Relaxed structures: P4/mmm TiAl(110) on R3m InSe(0001)

5 cells of TiAl(110) on 6 of InSe(0001), with [1-10] along [1-210]; the film is strained by +2.9% and +1.4% in the plane and −2.0% along its normal. The learned potential PET-MAD placed the film on the substrate, for up to three pairs of terminations. DFT then relaxed up to 6 Å on each side of the interface, with the rest of the substrate held and the rest of the film rigid, and the same atoms of each slab alone.

The interface (30 Al, 36 In, 36 Se and 30 Ti atoms), relaxed in r2SCAN+rVV10:
132
Lattice="4.022 0 0 0 20.8989 0 0 0 48" pbc="T T F"
Se 0.005 0.006 6.878
Se 2.016 3.489 6.878
Se 0.005 6.972 6.878
Se 2.016 10.455 6.878
Se 0.005 13.938 6.878
Se 2.016 17.422 6.878
In 0.005 2.328 8.151
In 2.016 5.812 8.151
In 0.005 9.295 8.151
In 2.016 12.778 8.151
In 0.005 16.261 8.151
In 2.016 19.744 8.151
In 0 2.322 10.947
In 2.011 5.805 10.947
In 0 9.288 10.947
In 2.011 12.772 10.947
In 0 16.255 10.947
In 2.011 19.738 10.947
Se 0 0 12.217
Se 2.011 3.483 12.217
Se 0 6.966 12.217
Se 2.011 10.45 12.217
Se 0 13.933 12.217
Se 2.011 17.416 12.217
Se 0 2.322 15.322
Se 2.011 5.805 15.322
Se 0 9.288 15.322
Se 2.011 12.772 15.322
Se 0 16.255 15.322
Se 2.011 19.738 15.322
In 2.011 1.161 16.591
In 0 4.644 16.591
In 2.011 8.127 16.591
In 0 11.611 16.591
In 2.011 15.094 16.591
In 0 18.577 16.591
In 2.011 1.161 19.379
In 0 4.644 19.379
In 2.011 8.127 19.379
In 0 11.611 19.379
In 2.011 15.094 19.379
In 0 18.577 19.379
Se 0 2.322 20.65
Se 2.011 5.805 20.65
Se 0 9.288 20.65
Se 2.011 12.772 20.65
Se 0 16.255 20.65
Se 2.011 19.738 20.65
Se 2.011 1.161 23.754
Se 0 4.644 23.754
Se 2.011 8.127 23.754
Se 0 11.611 23.754
Se 2.011 15.094 23.754
Se 0 18.577 23.754
In 4.012 6.977 24.981
In 0.003 13.894 24.992
In 2.01 17.419 24.982
In 4.014 0.029 25.081
In 2.05 3.515 25.118
In 2.017 10.443 25.1
In 0.019 9.568 27.149
In 0.463 3.725 27.576
In 0.131 0.861 27.826
In 0.118 13.265 27.761
In 2.136 16.96 27.784
In 0.156 6.627 27.906
Se 2.13 14.559 29.028
Se 0.112 17.977 29.339
Se 0.161 11.126 29.5
Se 2.177 0.149 29.745
Se 2.186 7.978 29.727
Se 2.176 4.041 29.901
Ti 2.187 10.426 31.244
Ti 2.208 18.802 31.348
Ti 2.197 6.109 31.536
Al 0.179 16.669 31.539
Ti 2.2 2.057 31.578
Al 0.18 8.235 31.566
Al 0.174 12.515 31.619
Ti 2.177 14.568 31.599
Al 0.185 20.89 31.645
Al 0.197 4.089 31.679
Ti 0.185 6.244 33.445
Al 2.191 8.304 33.417
Ti 0.177 10.324 33.394
Al 2.188 12.416 33.386
Ti 0.177 14.592 33.445
Al 2.192 16.723 33.364
Ti 0.181 18.792 33.414
Ti 0.187 1.999 33.485
Al 2.196 4.115 33.528
Al 2.196 20.829 33.471
Al 0.179 12.456 35.335
Al 0.18 16.68 35.342
Ti 2.194 2.029 35.408
Al 0.184 4.123 35.385
Ti 2.192 6.224 35.392
Al 0.181 8.309 35.368
Ti 2.191 10.378 35.382
Ti 2.192 14.577 35.354
Ti 2.192 18.738 35.389
Al 0.182 20.822 35.387
Ti 0.182 2.03 37.306
Al 2.192 4.119 37.31
Ti 0.182 6.209 37.306
Al 2.192 8.299 37.31
Ti 0.182 10.389 37.306
Al 2.192 12.478 37.31
Ti 0.182 14.569 37.306
Al 2.192 16.658 37.31
Ti 0.182 18.749 37.306
Al 2.192 20.838 37.31
Ti 2.195 2.028 39.227
Ti 2.195 6.208 39.227
Ti 2.195 10.387 39.227
Ti 2.195 14.567 39.227
Ti 2.195 18.747 39.227
Al 0.182 4.119 39.269
Al 0.182 8.298 39.269
Al 0.182 12.478 39.269
Al 0.182 16.658 39.269
Al 0.182 20.838 39.269
Ti 0.18 2.03 41.146
Ti 0.18 6.21 41.146
Ti 0.18 10.389 41.146
Ti 0.18 14.569 41.146
Ti 0.18 18.749 41.146
Al 2.192 4.117 41.167
Al 2.192 8.297 41.167
Al 2.192 12.477 41.167
Al 2.192 16.656 41.167
Al 2.192 20.836 41.167

The strained slab of P4/mmm TiAl(110) alone (30 Al and 30 Ti atoms), relaxed in r2SCAN+rVV10:
60
Lattice="4.022 0 0 0 20.8989 0 0 0 23.04" pbc="T T F"
Ti 2.195 2.026 6.71
Al 0.184 4.116 6.688
Ti 2.195 6.206 6.71
Al 0.185 8.296 6.688
Ti 2.195 10.386 6.711
Al 0.185 12.475 6.688
Ti 2.195 14.565 6.711
Al 0.185 16.655 6.688
Ti 2.195 18.745 6.71
Al 0.184 20.835 6.688
Ti 0.186 2.026 8.628
Al 2.196 4.116 8.567
Ti 0.186 6.206 8.628
Al 2.196 8.296 8.567
Ti 0.186 10.385 8.628
Al 2.196 12.475 8.567
Ti 0.186 14.566 8.628
Al 2.196 16.655 8.567
Ti 0.186 18.745 8.628
Al 2.196 20.835 8.567
Al 0.187 4.116 10.541
Al 0.187 8.296 10.541
Al 0.187 12.476 10.541
Al 0.187 16.655 10.541
Al 0.187 20.835 10.541
Ti 2.198 2.026 10.552
Ti 2.198 6.206 10.553
Ti 2.198 10.386 10.553
Ti 2.198 14.566 10.553
Ti 2.198 18.745 10.553
Ti 0.188 2.027 12.475
Al 2.198 4.116 12.479
Ti 0.188 6.206 12.475
Al 2.198 8.296 12.479
Ti 0.188 10.386 12.475
Al 2.198 12.475 12.479
Ti 0.188 14.566 12.475
Al 2.198 16.655 12.479
Ti 0.188 18.746 12.475
Al 2.198 20.835 12.479
Ti 2.2 2.025 14.395
Al 0.187 4.116 14.437
Ti 2.2 6.205 14.395
Al 0.187 8.295 14.437
Ti 2.2 10.384 14.395
Al 0.187 12.475 14.437
Ti 2.2 14.564 14.395
Al 0.187 16.655 14.437
Ti 2.2 18.744 14.395
Al 0.187 20.835 14.437
Ti 0.185 2.027 16.314
Al 2.197 4.114 16.336
Ti 0.185 6.207 16.314
Al 2.197 8.294 16.336
Ti 0.185 10.386 16.314
Al 2.197 12.474 16.336
Ti 0.185 14.566 16.314
Al 2.197 16.653 16.336
Ti 0.185 18.746 16.314
Al 2.197 20.833 16.336
